Relaxed structures: BeCd4Se5

In BeCd4Se5, every Cd atom was replaced by Mg or Zn. Each began in the structure of BeCd4Se5, and the atoms and the lattice relaxed within its symmetry.

BeMg4Se5 (I-4), held on the lattice of BeCd4Se5, relaxed in r2SCAN:
{"group": "I-4", "cell": {"a": 9.342, "c": 5.953}, "sites": [["Be", "2a", 0, 0, 0], ["Mg", "8g", 0.1028, 0.2937, 0.502], ["Se", "2d", 0, 0.5, 0.75], ["Se", "8g", 0.0886, 0.8158, 0.2237]]}

BeMg4Se5 (I-4), held on the lattice of BeCd4Se5, relaxed in PBEsol:
{"group": "I-4", "cell": {"a": 9.266, "c": 5.901}, "sites": [["Be", "2a", 0, 0, 0], ["Mg", "8g", 0.103, 0.293, 0.5017], ["Se", "2d", 0, 0.5, 0.75], ["Se", "8g", 0.0877, 0.8168, 0.2218]]}
